Relaxed point defects in Cu3Al (Fm-3m)

Each is one defect in a periodic cell, named by the atoms that it adds and removes. Nearby atoms may have rearranged, and its site needn't be the most stable one. Unless it was free, the lattice is the bulk crystal's, which may come from another functional.

Ti in place of one Al atom (Al15Cu48Ti), relaxed in r2SCAN:
64
Lattice="-5.7816 5.7816 -5.7816 5.7816 5.7816 -5.7816 5.7816 -5.7816 -5.7816" pbc="T T T"
Cu 4.342 4.342 -15.891
Cu 7.222 1.454 -13.003
Cu 4.342 4.342 -13.017
Cu 7.222 4.327 -13.003
Cu 1.454 7.222 -13.003
Cu 4.327 7.222 -13.003
Al 2.891 0.013 -11.55
Al 0.013 2.891 -11.55
Al 5.769 2.891 -11.55
Al 2.891 5.769 -11.55
Cu 2.891 2.891 -11.55
Cu 7.222 -1.44 -10.109
Cu 1.424 1.424 -10.139
Cu 4.357 1.424 -10.139
Cu 7.236 1.44 -10.123
Cu 10.109 1.44 -10.123
Cu 1.424 4.357 -10.139
Cu 4.357 4.357 -10.139
Cu -1.44 7.222 -10.109
Cu 1.44 7.236 -10.123
Cu 1.44 10.109 -10.123
Al 0.013 0.013 -8.672
Cu 2.891 0.013 -8.672
Al 5.769 0.013 -8.672
Cu 8.672 0 -8.672
Cu 0.013 2.891 -8.672
Ti 2.891 2.891 -8.672
Cu 5.768 2.891 -8.672
Al 0.013 5.769 -8.672
Cu 2.891 5.768 -8.672
Al 5.769 5.769 -8.672
Cu 0 8.672 -8.672
Cu 4.342 -4.327 -7.222
Cu 4.342 -1.454 -7.222
Cu 7.222 -1.44 -7.236
Cu 1.424 1.424 -7.206
Cu 4.357 1.424 -7.206
Cu -4.327 4.342 -7.222
Cu -1.454 4.342 -7.222
Cu 1.424 4.357 -7.206
Cu 4.357 4.357 -7.206
Cu -1.44 7.222 -7.236
Cu 2.891 -2.891 -5.782
Cu 0 0 -5.782
Al 2.891 0.013 -5.794
Cu 5.782 0 -5.782
Cu -2.891 2.891 -5.782
Al 0.013 2.891 -5.794
Cu 2.891 2.891 -5.795
Al 5.769 2.891 -5.794
Cu 0 5.782 -5.782
Al 2.891 5.769 -5.794
Cu 1.454 -1.44 -4.342
Cu 4.327 -1.44 -4.342
Cu 1.44 1.44 -4.327
Cu -1.44 1.454 -4.342
Cu -1.44 4.327 -4.342
Al 2.891 -2.891 -2.891
Cu 2.891 0 -2.891
Al -2.891 2.891 -2.891
Cu 0 2.891 -2.891
Al 2.891 2.891 -2.891
Cu 1.44 1.44 -1.454
Cu 0 0 0
